Relaxed surfaces of CsSi4Ta16Te16 (P422)

Miller indices refer to the conventional cell with roughly a = 14.7 Å, c = 4.8 Å. A slab's termination, or an adsorbate's site, needn't be the most stable one. Unless it was free, the lattice is the bulk crystal's, which may come from another functional.

A (100) slab (2 Cs, 8 Si, 32 Ta and 32 Te atoms), relaxed in r2SCAN+rVV10 with the first 16 atoms held:
74
Lattice="4.8094 0 0 0 14.7548 0 0 0 45.8281" pbc="T T F"
Ta 1.202 2.105 20.094
Ta 3.607 12.65 20.094
Te 3.607 3.648 20.723
Te 1.202 11.106 20.723
Ta 3.607 0.871 21.321
Ta 1.202 13.883 21.321
Te 1.206 1.513 22.883
Te 1.202 5.87 22.945
Te 3.607 8.884 22.945
Te 3.603 13.242 22.883
Ta 3.607 6.5 24.489
Ta 1.202 8.255 24.489
Te 3.603 3.71 25.08
Te 1.206 11.045 25.08
Ta 1.202 5.273 25.722
Ta 3.607 9.482 25.722
Te 1.203 5.868 7.996
Te 3.607 8.887 7.996
Ta 3.608 6.497 9.536
Ta 1.202 8.258 9.536
Te 3.607 3.691 10.129
Te 1.203 11.064 10.129
Ta 1.203 5.268 10.774
Ta 3.606 9.487 10.774
Si 0 7.377 11.644
Si 2.405 7.377 11.644
Cs 0 0 12.291
Ta 3.608 5.267 12.512
Ta 1.201 9.488 12.512
Te 1.211 3.71 13.17
Te 3.599 11.045 13.17
Ta 1.202 6.5 13.749
Ta 3.607 8.255 13.749
Te 3.608 5.866 15.291
Te 1.202 8.889 15.291
Te 3.592 1.532 15.553
Te 1.218 13.223 15.553
Ta 1.2 0.869 17.11
Ta 3.609 13.885 17.11
Te 1.201 3.65 17.703
Te 3.609 11.105 17.703
Ta 3.606 2.107 18.339
Ta 1.203 12.648 18.339
Si 0 0 19.217
Si 2.405 0 19.216
Si 0 7.377 26.597
Si 2.405 7.377 26.597
Cs 0 0 26.665
Ta 3.607 5.269 27.467
Ta 1.202 9.486 27.467
Te 1.206 3.711 28.108
Te 3.603 11.044 28.108
Ta 1.202 6.498 28.703
Ta 3.607 8.256 28.703
Te 3.607 5.87 30.242
Te 1.202 8.885 30.242
Te 3.603 1.512 30.334
Te 1.207 13.243 30.334
Ta 1.202 0.87 31.898
Ta 3.607 13.885 31.898
Te 1.202 3.645 32.486
Te 3.607 11.109 32.486
Ta 3.607 2.11 33.123
Ta 1.202 12.645 33.123
Si 0 0 34.009
Si 2.405 0 34.009
Ta 1.202 2.109 34.877
Ta 3.607 12.646 34.877
Te 3.607 3.657 35.504
Te 1.202 11.098 35.504
Ta 3.607 0.877 36.117
Ta 1.202 13.878 36.117
Te 1.202 1.515 37.655
Te 3.607 13.24 37.655

A (210) slab (2 Cs, 8 Si, 32 Ta and 32 Te atoms), relaxed in r2SCAN+rVV10 with the first 47 atoms held:
74
Lattice="4.8094 0 0 0 32.9928 0 0 0 34.1718" pbc="T T F"
Te 1.202 12.487 12.447
Te 1.206 6.905 12.823
Ta 1.202 9.736 13.154
Ta 3.607 1.726 13.617
Ta 3.607 11.388 13.7
Ta 3.607 31.5 13.848
Ta 3.607 8.177 13.933
Ta 1.202 0.156 14.402
Te 1.202 2.979 14.717
Te 3.607 19.512 14.789
Te 3.607 13.835 15.143
Te 1.206 30.389 15.12
Ta 1.202 12.173 15.271
Si 0 9.898 15.426
Si 2.405 9.898 15.426
Cs 0 26.394 15.426
Ta 1.202 7.623 15.582
Te 3.607 5.961 15.71
Te 1.206 22.399 15.732
Te 3.607 0.284 16.064
Te 1.202 16.816 16.136
Ta 1.202 19.64 16.451
Ta 3.607 11.619 16.919
Ta 3.607 21.289 17.005
Ta 3.607 8.408 17.153
Ta 3.607 18.069 17.236
Ta 1.202 10.06 17.699
Te 1.206 12.891 18.03
Te 3.603 29.407 18.068
Te 1.202 7.309 18.406
Te 3.603 23.752 18.439
Ta 1.202 22.068 18.564
Si 0 19.796 18.726
Si 2.405 19.796 18.726
Ta 1.202 17.523 18.888
Te 3.603 15.839 19.013
Te 1.202 32.283 19.046
Te 3.603 10.185 19.383
Te 1.206 26.7 19.421
Ta 1.202 29.532 19.753
Ta 3.607 21.522 20.215
Ta 3.607 31.183 20.299
Ta 3.607 18.303 20.446
Ta 3.607 27.973 20.532
Ta 1.202 19.952 21.001
Te 1.202 22.775 21.315
Te 1.206 17.192 21.719
Te 3.604 32.729 8.182
Te 1.203 2.649 9.121
Cs 4.564 6.403 9.527
Te 1.199 30.025 9.527
Ta 1.199 32.852 9.851
Ta 3.603 1.5 10.414
Ta 3.604 31.275 10.629
Te 3.598 9.615 11.447
Te 3.576 3.946 11.899
Ta 1.195 2.27 11.962
Si 2.402 0.001 12.129
Si 4.807 0 12.128
Ta 1.201 30.725 12.285
Te 3.601 29.021 12.409
Te 3.607 0.639 21.738
Ta 1.202 31.969 21.869
Si 0 29.694 22.034
Si 2.404 29.694 22.033
Ta 1.202 27.411 22.183
Te 3.607 25.754 22.296
Te 3.607 20.085 22.663
Ta 3.607 31.42 23.529
Ta 3.607 28.196 23.752
Ta 1.202 29.852 24.311
Te 1.202 32.68 24.619
Te 1.202 27.092 25.003
Te 3.607 29.967 25.973

A (101) slab (3 Cs, 12 Si, 48 Ta and 48 Te atoms), relaxed in r2SCAN+rVV10 with the first 43 atoms held:
111
Lattice="14.7548 0 0 0 15.5189 0 0 0 30.0878" pbc="T T F"
Te 1.513 6.135 12.742
Te 5.87 13.913 12.74
Si 7.377 2.236 12.752
Te 5.87 6.077 12.765
Si 0 9.995 12.752
Te 1.513 13.856 12.763
Ta 8.255 4.609 13.244
Ta 13.883 12.369 13.243
Te 11.045 4.046 13.423
Te 11.106 11.801 13.429
Ta 5.273 3.437 13.626
Ta 2.105 11.202 13.623
Ta 9.482 1.78 14.166
Ta 12.65 9.533 14.167
Te 3.71 1.169 14.361
Te 3.648 8.935 14.363
Ta 6.5 0.608 14.548
Ta 0.871 8.366 14.548
Cs 0 2.981 15.039
Si 7.377 2.981 15.039
Te 13.242 6.882 15.036
Si 0 10.74 15.039
Te 13.242 14.599 15.042
Te 8.884 14.658 15.026
Te 8.884 6.822 15.051
Ta 6.5 5.354 15.53
Ta 0.871 13.114 15.53
Te 3.71 4.793 15.717
Te 3.648 12.546 15.715
Ta 9.482 4.182 15.912
Ta 12.65 11.948 15.91
Ta 5.273 2.525 16.452
Ta 2.105 10.278 16.454
Te 11.106 9.68 16.649
Te 11.045 1.916 16.654
Ta 8.255 1.353 16.834
Ta 13.883 9.112 16.835
Si 7.377 3.726 17.325
Te 1.513 7.625 17.315
Te 5.87 7.568 17.338
Si 0 11.486 17.325
Te 1.513 15.346 17.335
Te 5.87 15.404 17.313
Te 5.988 4.211 7.789
Te 11.536 9.761 7.838
Te 1.367 11.974 7.873
Te 10.843 2.326 8.418
Ta 13.783 10.905 8.839
Ta 8.304 3.255 8.884
Te 3.405 7.334 9.211
Ta 5.247 2.033 9.257
Ta 2.161 9.769 9.284
Te 3.963 15.119 9.281
Ta 9.572 0.351 9.83
Ta 12.57 8.154 9.765
Te 8.829 13.24 9.907
Te 13.308 5.508 9.958
Cs 0.259 0.957 10.198
Ta 0.898 6.909 10.194
Ta 6.514 14.668 10.197
Si 7.404 1.435 10.273
Si 14.74 9.186 10.294
Te 13.122 13.094 10.411
Te 8.923 5.406 10.483
Ta 6.527 3.832 10.975
Ta 0.834 11.583 10.964
Te 3.656 3.333 11.119
Te 3.698 11.088 11.145
Ta 9.454 2.694 11.367
Ta 12.681 10.457 11.404
Ta 5.313 1.067 11.877
Ta 2.066 8.818 11.896
Te 11.115 0.437 12.132
Te 11.024 8.226 12.064
Ta 13.878 7.669 12.257
Ta 8.261 15.433 12.261
Ta 8.251 6.114 17.81
Ta 13.893 13.88 17.81
Te 11.028 5.577 18.042
Te 11.125 13.342 18.047
Ta 5.266 4.929 18.206
Ta 2.112 12.694 18.197
Ta 9.498 3.289 18.741
Ta 12.638 11.054 18.74
Te 3.73 2.677 19.031
Te 3.628 10.437 19.012
Ta 6.513 2.101 19.135
Ta 0.857 9.863 19.139
Si 7.385 4.463 19.539
Si 14.753 12.229 19.539
Te 13.325 0.552 19.613
Te 8.833 8.282 19.609
Te 8.908 0.683 19.678
Te 13.195 8.453 19.692
Cs 0.039 4.918 19.832
Ta 6.517 6.78 20.056
Ta 0.884 14.538 20.059
Te 3.783 6.256 20.306
Te 3.606 14.001 20.276
Ta 9.414 5.679 20.434
Ta 12.732 13.452 20.429
Ta 5.365 4.031 20.986
Ta 2.025 11.791 20.978
Te 11.005 3.489 21.206
Te 11.162 11.265 21.201
Ta 8.258 2.932 21.342
Ta 13.896 10.704 21.353
Te 5.936 1.451 21.877
Si 7.389 5.262 21.914
Te 1.451 9.201 21.881
Si 0.007 13.031 21.914

A (201) slab (3 Cs, 12 Si, 48 Ta and 48 Te atoms), relaxed in r2SCAN+rVV10 with the first 51 atoms held:
111
Lattice="14.7548 0 0 0 17.6133 0 0 0 30.4641" pbc="T T F"
Ta 5.273 5.18 12.686
Ta 12.65 13.981 12.69
Te 11.045 4.644 13.04
Te 3.648 13.454 13.033
Ta 0.871 0.18 13.076
Ta 8.255 8.986 13.076
Si 7.377 6.566 13.218
Si 0 15.373 13.218
Ta 8.255 4.147 13.359
Te 11.045 8.488 13.395
Ta 0.871 12.953 13.36
Te 3.648 17.292 13.402
Ta 5.273 7.953 13.749
Ta 12.65 16.765 13.746
Te 1.513 2.804 14.24
Te 5.87 2.853 14.203
Te 8.884 11.592 14.247
Te 13.242 11.646 14.216
Ta 9.482 6.493 14.701
Ta 2.105 15.294 14.704
Te 3.71 5.953 15.048
Te 11.106 14.767 15.048
Ta 13.883 1.493 15.09
Ta 6.5 10.299 15.09
Cs 0 7.879 15.232
Si 7.377 7.879 15.232
Si 0 16.686 15.232
Te 11.106 0.992 15.416
Ta 6.5 5.46 15.374
Te 3.71 9.806 15.416
Ta 13.883 14.266 15.375
Ta 2.105 0.465 15.76
Ta 9.482 9.266 15.763
Te 13.242 4.113 16.248
Te 8.884 4.167 16.217
Te 1.513 12.955 16.225
Te 5.87 12.906 16.261
Ta 5.273 7.806 16.715
Ta 12.65 16.607 16.718
Ta 0.871 2.806 17.104
Te 11.045 7.271 17.069
Ta 8.255 11.612 17.105
Te 3.648 16.08 17.062
Si 0 0.386 17.247
Si 7.377 9.193 17.247
Te 3.648 2.305 17.431
Ta 8.255 6.773 17.388
Te 11.045 11.115 17.424
Ta 0.871 15.579 17.389
Ta 12.65 1.778 17.775
Ta 5.273 10.579 17.778
Te 6.082 6.483 7.424
Te 13.31 15.895 7.825
Te 10.749 5.546 9.021
Te 3.357 14.3 8.975
Ta 8.159 6.472 9.17
Ta 0.834 15.324 9.203
Ta 5.304 5.466 9.808
Ta 12.584 14.28 9.898
Te 8.811 8.991 10.133
Te 1.496 0.214 10.183
Te 3.987 3.157 10.536
Te 11.315 11.952 10.572
Ta 9.523 3.958 10.87
Ta 2.128 12.766 10.866
Cs 0.375 4.441 10.981
Si 7.369 5.14 11.076
Ta 6.499 7.659 11.138
Si 14.733 13.945 11.054
Ta 13.877 16.448 11.108
Te 3.678 7.175 11.3
Te 11.031 15.99 11.398
Ta 13.847 11.714 11.548
Te 8.801 1.445 11.643
Ta 6.496 2.895 11.561
Ta 9.42 6.635 11.738
Te 1.409 10.249 11.708
Ta 2.042 15.446 11.741
Te 13.193 1.474 12.189
Te 5.849 10.283 12.208
Te 5.862 5.474 18.243
Te 1.462 5.386 18.283
Te 8.866 14.164 18.274
Te 13.207 14.286 18.252
Ta 2.114 0.312 18.729
Ta 9.498 9.125 18.728
Ta 13.889 4.035 19.099
Ta 6.543 12.847 19.09
Te 11.119 17.444 19.144
Si 0.006 1.665 19.199
Te 3.732 8.634 19.163
Si 7.392 10.471 19.198
Te 11.163 3.592 19.444
Ta 6.513 8.09 19.417
Cs 0.14 11.17 19.439
Ta 13.886 16.901 19.419
Te 3.81 12.422 19.473
Ta 2.052 3.049 19.732
Ta 9.444 11.854 19.738
Te 8.901 6.848 20.3
Te 1.519 15.646 20.302
Ta 12.736 1.639 20.701
Ta 5.378 10.441 20.706
Te 11.023 9.932 21.049
Te 3.592 1.126 21.052
Ta 0.844 0.644 21.344
Si 0.018 3.054 21.28
Ta 8.261 9.452 21.335
Si 7.415 11.858 21.28
Te 5.935 8.171 22.231
Te 13.277 16.97 22.229

A (201) slab (5 Cs, 20 Si, 80 Ta and 80 Te atoms), relaxed in r2SCAN+rVV10 with the first 51 atoms held:
185
Lattice="14.7548 0 0 0 17.6133 0 0 0 38.522" pbc="T T F"
Ta 5.273 7.806 16.715
Ta 12.65 16.607 16.718
Ta 0.871 2.806 17.104
Te 11.045 7.271 17.069
Ta 8.255 11.612 17.105
Te 3.648 16.08 17.062
Si 0 0.386 17.247
Si 7.377 9.193 17.247
Te 3.648 2.305 17.431
Ta 8.255 6.773 17.388
Te 11.045 11.115 17.424
Ta 0.871 15.579 17.389
Ta 12.65 1.778 17.775
Ta 5.273 10.579 17.778
Te 5.87 5.48 18.232
Te 13.242 14.273 18.245
Te 1.513 5.43 18.269
Te 8.884 14.219 18.276
Ta 2.105 0.307 18.733
Ta 9.482 9.12 18.73
Ta 13.883 4.119 19.118
Te 3.71 8.58 19.077
Ta 6.5 12.925 19.119
Te 11.106 17.394 19.077
Si 0 1.699 19.261
Cs 0 10.506 19.261
Si 7.377 10.506 19.261
Te 11.106 3.618 19.445
Ta 6.5 8.087 19.403
Te 3.71 12.432 19.445
Ta 13.883 16.893 19.404
Ta 2.105 3.091 19.789
Ta 9.482 11.892 19.792
Te 8.884 6.793 20.246
Te 13.242 6.739 20.277
Te 5.87 15.532 20.29
Te 1.513 15.582 20.253
Ta 12.65 1.62 20.747
Ta 5.273 10.433 20.744
Te 3.648 1.094 21.091
Ta 0.871 5.433 21.133
Te 11.045 9.897 21.098
Ta 8.255 14.239 21.134
Si 0 3.013 21.275
Si 7.377 11.819 21.275
Ta 0.871 0.593 21.417
Ta 8.255 9.4 21.417
Te 3.648 4.932 21.46
Te 11.045 13.741 21.453
Ta 12.65 4.405 21.803
Ta 5.273 13.206 21.807
Te 6.154 6.332 7.451
Te 13.302 15.772 7.901
Te 3.379 14.168 9.039
Te 10.831 5.448 9.086
Ta 8.229 6.354 9.2
Ta 0.849 15.185 9.242
Ta 5.369 5.34 9.844
Ta 12.582 14.143 9.968
Te 8.834 8.904 10.117
Te 1.489 0.106 10.171
Te 4.051 3.037 10.58
Te 11.318 11.827 10.671
Cs 0.402 4.305 10.874
Ta 9.611 3.898 10.976
Ta 2.156 12.677 10.97
Si 7.433 5.046 11.106
Ta 6.539 7.58 11.141
Si 14.742 13.83 11.094
Ta 13.87 16.352 11.109
Te 3.723 7.086 11.279
Te 11.027 15.892 11.428
Ta 6.53 2.826 11.686
Ta 13.834 11.626 11.692
Te 8.863 1.42 11.848
Ta 9.464 6.583 11.773
Te 1.407 10.178 11.835
Ta 2.047 15.367 11.775
Te 13.171 1.403 12.169
Te 5.858 10.217 12.187
Ta 5.345 5.141 12.723
Ta 12.679 13.931 12.767
Ta 0.843 0.114 13.047
Te 11.137 4.652 13.148
Ta 8.261 8.937 13.062
Te 3.7 13.418 13.131
Si 7.405 6.51 13.239
Si 14.745 15.308 13.229
Te 11.07 8.483 13.338
Ta 8.282 4.144 13.42
Ta 0.855 12.942 13.43
Te 3.644 17.268 13.362
Ta 5.289 7.9 13.742
Ta 12.648 16.707 13.75
Te 1.514 2.775 14.202
Te 8.879 11.578 14.211
Te 5.869 2.807 14.353
Te 13.228 11.59 14.394
Ta 9.493 6.488 14.7
Ta 2.091 15.271 14.708
Te 3.701 5.924 15.033
Ta 13.876 1.472 15.077
Cs 0.036 7.701 15.131
Ta 6.499 10.281 15.08
Te 11.084 14.744 15.092
Si 7.381 7.872 15.235
Si 14.751 16.673 15.232
Te 11.095 0.985 15.402
Ta 6.513 5.451 15.383
Te 3.703 9.788 15.385
Ta 13.887 14.252 15.398
Ta 2.098 0.454 15.749
Ta 9.479 9.265 15.752
Te 13.247 4.099 16.242
Te 8.908 4.159 16.264
Te 1.525 12.94 16.283
Te 5.875 12.894 16.252
Te 1.497 8.069 22.27
Te 5.871 8.109 22.264
Te 8.877 16.846 22.286
Te 13.244 16.905 22.281
Ta 2.104 2.941 22.764
Ta 9.484 11.744 22.754
Te 11.104 2.413 23.112
Ta 13.874 6.752 23.146
Te 3.716 11.217 23.127
Ta 6.502 15.551 23.166
Si -0.001 4.331 23.289
Si 7.382 13.131 23.289
Cs 0.071 13.203 23.339
Ta 13.881 1.913 23.435
Ta 6.506 10.713 23.434
Te 11.089 6.239 23.454
Te 3.713 15.051 23.497
Ta 2.092 5.742 23.818
Ta 9.487 14.523 23.821
Te 1.519 0.616 24.3
Te 8.89 9.424 24.283
Te 13.209 9.388 24.339
Te 5.869 0.561 24.396
Ta 12.648 4.27 24.78
Ta 5.293 13.063 24.797
Te 3.652 3.743 25.116
Ta 0.845 8.093 25.137
Te 11.077 12.525 25.112
Ta 8.269 16.874 25.151
Si 14.746 5.654 25.29
Si 7.395 14.441 25.299
Ta 0.868 3.251 25.461
Te 3.61 7.639 25.512
Ta 8.277 12.039 25.451
Te 11.045 16.413 25.496
Ta 12.626 7.041 25.82
Ta 5.285 15.828 25.867
Te 8.869 1.812 26.343
Te 13.212 1.948 26.31
Te 1.417 10.679 26.332
Te 5.894 10.729 26.307
Ta 2.102 5.602 26.778
Ta 9.525 14.383 26.774
Ta 6.559 0.484 27.182
Te 11.109 5.091 27.199
Si 14.742 6.948 27.239
Ta 13.855 9.312 27.154
Te 3.761 13.874 27.253
Si 7.419 15.724 27.256
Ta 13.88 4.564 27.471
Te 11.131 8.847 27.497
Ta 6.547 13.339 27.481
Cs 0.129 16.427 27.497
Te 3.825 0.051 27.579
Ta 2.017 8.348 27.787
Ta 9.464 17.115 27.8
Te 1.52 3.327 28.364
Te 8.945 12.104 28.352
Ta 12.718 6.907 28.752
Ta 5.415 15.683 28.787
Te 3.574 6.434 29.103
Te 11.062 15.193 29.094
Si 14.74 8.334 29.331
Ta 0.83 5.936 29.393
Ta 8.303 14.7 29.391
Si 7.449 17.099 29.354
Te 13.271 4.632 30.284
Te 5.988 13.41 30.303

A (001) slab (3 Cs, 12 Si, 48 Ta and 48 Te atoms), relaxed in r2SCAN+rVV10:
111
Lattice="14.7548 0 0 0 14.7548 0 0 0 30.8083" pbc="T T F"
Si 0 7.377 8.111
Te 10.769 1.516 8.87
Te 5.869 3.36 8.948
Te 8.886 11.395 8.948
Te 3.986 13.239 8.87
Te 1.337 3.713 9.321
Te 11.105 6.045 9.343
Te 3.649 8.71 9.343
Te 13.418 11.042 9.321
Ta 13.82 5.376 9.383
Ta 2.004 6.443 9.388
Ta 12.751 8.312 9.388
Ta 0.935 9.379 9.383
Ta 5.184 0.816 9.664
Ta 8.233 2.189 9.676
Ta 6.522 12.566 9.676
Ta 9.571 13.939 9.664
Cs 0 0 10.262
Si 7.377 0 10.429
Si 0 7.377 10.615
Te 13.093 3.782 11.673
Ta 0.787 5.231 11.733
Te 3.578 5.722 11.676
Ta 12.611 6.584 11.737
Ta 2.143 8.171 11.737
Te 11.176 9.033 11.676
Ta 13.968 9.524 11.733
Te 1.661 10.973 11.673
Ta 6.457 2.036 11.848
Ta 8.298 12.719 11.848
Ta 9.42 0.918 11.864
Te 3.613 1.416 11.865
Te 8.805 3.746 11.872
Te 5.95 11.009 11.872
Te 11.142 13.339 11.865
Ta 5.335 13.836 11.864
Si 7.377 0 13.029
Si 0 7.377 12.955
Ta 13.814 5.315 14.143
Ta 2.061 6.43 14.142
Ta 12.693 8.325 14.142
Ta 0.941 9.44 14.143
Ta 5.264 0.803 14.233
Te 11.008 1.618 14.24
Ta 8.185 2.113 14.237
Te 5.759 3.609 14.236
Te 1.386 3.651 14.161
Te 11.049 5.998 14.17
Te 3.705 8.757 14.17
Te 8.995 11.146 14.236
Te 13.369 11.103 14.161
Ta 6.569 12.641 14.237
Te 3.746 13.137 14.24
Ta 9.491 13.952 14.233
Cs 0 0 15.404
Si 0 7.377 15.357
Si 7.377 0 15.452
Te 3.651 1.386 16.647
Te 8.757 3.705 16.639
Te 13.137 3.746 16.569
Ta 0.803 5.264 16.575
Te 3.609 5.759 16.573
Ta 12.641 6.569 16.571
Ta 2.113 8.185 16.571
Te 11.146 8.995 16.573
Ta 13.952 9.491 16.575
Te 1.618 11.008 16.569
Te 5.998 11.049 16.639
Te 11.103 13.369 16.647
Ta 9.44 0.941 16.666
Ta 6.43 2.061 16.666
Ta 8.325 12.693 16.666
Ta 5.315 13.814 16.666
Si 0 7.377 17.779
Si 7.377 0 17.854
Te 1.416 3.613 18.943
Ta 13.836 5.335 18.944
Te 11.009 5.95 18.937
Te 3.746 8.805 18.937
Ta 0.918 9.42 18.944
Te 13.339 11.142 18.943
Ta 2.036 6.457 18.96
Ta 12.719 8.298 18.96
Ta 5.231 0.787 19.075
Te 10.973 1.661 19.135
Ta 8.171 2.143 19.071
Te 5.722 3.578 19.133
Te 9.033 11.176 19.133
Ta 6.584 12.611 19.071
Te 3.782 13.093 19.135
Ta 9.524 13.968 19.075
Si 7.377 0 20.193
Si 0 7.377 20.379
Cs 0 0 20.546
Ta 0.816 5.184 21.144
Ta 12.566 6.522 21.132
Ta 2.189 8.233 21.132
Ta 13.939 9.571 21.144
Ta 9.379 0.935 21.425
Ta 6.443 2.004 21.42
Ta 8.312 12.751 21.42
Ta 5.376 13.82 21.425
Te 3.713 1.337 21.487
Te 8.71 3.649 21.465
Te 6.045 11.105 21.465
Te 11.042 13.418 21.487
Te 13.239 3.986 21.939
Te 3.36 5.869 21.861
Te 11.395 8.886 21.861
Te 1.516 10.769 21.939
Si 7.377 0 22.697

A (001) slab (3 Cs, 12 Si, 48 Ta and 48 Te atoms), relaxed in r2SCAN+rVV10 with the first 37 atoms held:
111
Lattice="14.7548 0 0 0 14.7548 0 0 0 29.6097" pbc="T T F"
Si 7.377 0 12.999
Si 0 7.377 12.999
Ta 5.273 0.871 14.202
Te 11.045 1.513 14.198
Ta 8.255 2.105 14.202
Te 5.87 3.648 14.202
Te 1.513 3.71 14.198
Ta 13.883 5.273 14.202
Te 11.106 5.87 14.202
Ta 2.105 6.5 14.202
Ta 12.65 8.255 14.202
Te 3.648 8.884 14.202
Ta 0.871 9.482 14.202
Te 13.242 11.045 14.198
Te 8.884 11.106 14.202
Ta 6.5 12.65 14.202
Te 3.71 13.242 14.198
Ta 9.482 13.883 14.202
Cs 0 0 15.404
Si 7.377 0 15.404
Si 0 7.377 15.404
Ta 9.482 0.871 16.606
Te 3.71 1.513 16.61
Ta 6.5 2.105 16.606
Te 8.884 3.648 16.607
Te 13.242 3.71 16.61
Ta 0.871 5.273 16.606
Te 3.648 5.87 16.607
Ta 12.65 6.5 16.606
Ta 2.105 8.255 16.606
Te 11.106 8.884 16.607
Ta 13.883 9.482 16.606
Te 1.513 11.045 16.61
Te 5.87 11.106 16.607
Ta 8.255 12.65 16.606
Te 11.045 13.242 16.61
Ta 5.273 13.883 16.606
Si 7.377 0 8.161
Si 0 7.377 8.161
Ta 5.353 0.879 9.435
Te 11 1.434 9.372
Ta 8.258 2.027 9.439
Te 5.945 3.605 9.392
Te 1.434 3.755 9.372
Ta 13.876 5.353 9.435
Te 11.149 5.945 9.392
Ta 2.027 6.497 9.439
Ta 12.728 8.258 9.439
Te 3.605 8.81 9.392
Ta 0.879 9.402 9.435
Te 13.321 11 9.372
Te 8.81 11.149 9.392
Ta 6.497 12.728 9.439
Te 3.755 13.321 9.372
Ta 9.402 13.876 9.435
Cs 0 0 10.302
Si 7.377 0 10.665
Si 0 7.377 10.665
Te 3.738 1.538 11.734
Te 8.91 3.626 11.732
Te 13.217 3.738 11.734
Te 3.626 5.845 11.732
Te 11.129 8.91 11.732
Te 1.538 11.017 11.734
Te 5.845 11.129 11.732
Te 11.017 13.217 11.734
Ta 9.494 0.856 11.788
Ta 6.516 2.114 11.792
Ta 0.856 5.261 11.788
Ta 12.641 6.516 11.792
Ta 2.114 8.239 11.792
Ta 13.899 9.494 11.788
Ta 8.239 12.641 11.792
Ta 5.261 13.899 11.788
Si 7.377 0 17.816
Si 0 7.377 17.816
Ta 5.304 0.856 18.992
Te 11.106 1.542 18.986
Ta 8.238 2.067 19.001
Te 1.542 3.648 18.986
Te 5.833 3.711 18.979
Ta 13.898 5.304 18.992
Te 11.044 5.833 18.979
Ta 2.067 6.517 19.001
Ta 12.688 8.238 19.001
Te 3.711 8.922 18.979
Ta 0.856 9.45 18.992
Te 8.922 11.044 18.979
Te 13.213 11.106 18.986
Ta 6.517 12.688 19.001
Te 3.648 13.213 18.986
Ta 9.45 13.898 18.992
Si 7.377 0 20.426
Si 0 7.377 20.426
Cs 0 0 20.59
Ta 9.547 0.889 21.176
Ta 6.468 2.17 21.166
Ta 0.889 5.208 21.176
Ta 12.584 6.468 21.166
Ta 2.17 8.287 21.166
Ta 13.866 9.547 21.176
Ta 8.287 12.584 21.166
Ta 5.208 13.866 21.176
Te 3.914 1.431 21.88
Te 8.8 3.431 21.855
Te 13.324 3.914 21.88
Te 3.431 5.955 21.855
Te 11.324 8.8 21.855
Te 1.431 10.841 21.88
Te 5.955 11.324 21.855
Te 10.841 13.324 21.88

A (211) slab (3 Cs, 12 Si, 48 Ta and 48 Te atoms), relaxed in r2SCAN+rVV10 with the first 55 atoms held:
111
Lattice="15.5189 0 0 -2.981 17.3592 0 0 0 30.7492" pbc="T T F"
Ta 14.166 0.239 12.559
Te 6.403 9.712 12.633
Te -1.318 9.723 12.65
Te 3.603 12.381 12.885
Te 11.369 12.432 12.851
Ta 1.336 10.679 13.07
Ta 2.081 5.897 13.345
Ta 9.419 0.757 13.394
Si 2.543 8.431 13.439
Si 8.812 17.111 13.439
Ta 12.248 2.286 13.531
Ta 4.917 7.432 13.481
Ta 10.013 14.862 13.805
Te -0.008 13.093 14.035
Te 7.745 13.147 14.003
Te 4.97 15.837 14.243
Te 12.653 15.824 14.222
Ta 0.169 7.949 14.315
Ta 4.171 10.118 14.505
Te 7.206 2.244 14.599
Te 14.889 2.231 14.577
Te 12.112 4.925 14.823
Te 4.348 4.974 14.786
Ta 9.846 3.205 15.015
Ta -0.576 10.635 15.34
Ta 7.611 15.782 15.29
Si 11.047 0.956 15.382
Si 1.798 9.636 15.382
Cs 9.557 9.636 15.382
Ta 10.44 17.311 15.427
Ta 2.259 12.17 15.476
Ta 3.005 7.388 15.75
Te 0.737 5.687 15.935
Te 8.492 5.631 15.963
Te 5.656 8.348 16.176
Te 13.458 8.352 16.182
Ta 8.674 0.469 16.261
Ta 12.676 2.648 16.445
Te 4.913 12.121 16.52
Te 12.711 12.132 16.537
Te 9.879 14.841 16.738
Te 2.112 14.79 16.772
Ta -0.155 13.088 16.957
Ta 0.59 8.306 17.231
Si 10.302 2.161 17.325
Ta 7.929 3.166 17.28
Si 1.052 10.84 17.325
Ta 10.758 4.695 17.418
Ta 3.426 9.841 17.367
Ta 8.522 17.271 17.692
Te -1.498 15.502 17.921
Te 6.254 15.556 17.89
Te 6.461 0.887 18.13
Te 14.144 0.873 18.108
Ta -1.322 10.358 18.201
Te 11.512 0.723 8.237
Te 0.462 7.036 8.537
Te 5.121 9.506 8.683
Ta 2.695 8.43 9.354
Si 10.325 14.639 9.564
Ta 7.996 15.682 9.586
Ta 10.729 17.148 9.703
Cs 11.974 5.781 10.122
Te 1.426 10.747 10.141
Te 6.533 13.428 10.38
Ta 1.512 5.606 10.632
Te -2.182 17.099 10.713
Te 5.756 17.144 10.657
Ta 5.6 7.833 10.786
Te 13.67 2.434 10.859
Ta 11.351 0.784 11.111
Si 3.325 7.114 11.343
Ta 0.931 8.214 11.497
Ta 9.114 13.435 11.453
Te 2.456 3.229 11.574
Ta 3.706 9.728 11.611
Ta 11.852 14.905 11.597
Si 9.54 15.93 11.559
Te 7.075 5.746 11.77
Te 9.97 3.218 12.071
Ta 4.438 5.049 12.06
Te -0.617 5.907 12.385
Ta 7.183 15.405 12.373
Ta 2.683 12.538 18.401
Te 13.46 4.65 18.519
Ta 8.381 5.541 18.69
Te 2.847 7.38 18.685
Te 5.759 4.889 19.031
Ta 9.146 0.883 19.166
Ta 11.923 2.357 19.229
Te 10.407 7.32 19.168
Si 0.323 12.019 19.205
Ta -1.99 13.049 19.167
Ta 0.753 14.513 19.312
Si 9.516 3.476 19.391
Cs 7.658 12.502 19.353
Ta 1.5 9.803 19.648
Te -0.8 8.159 19.895
Ta 7.221 2.775 19.952
Te 12.005 10.855 20.043
Te 4.115 10.791 20.135
Ta 11.3 4.94 20.233
Te 3.341 14.523 20.397
Te 8.475 17.31 20.695
Ta -0.883 10.792 21.044
Ta 1.859 12.278 21.183
Si -0.47 13.305 21.198
Ta 10.17 2.304 21.449
Te 7.77 1.115 22.037
Te 1.313 9.878 22.515
Te 11.739 4.081 22.763
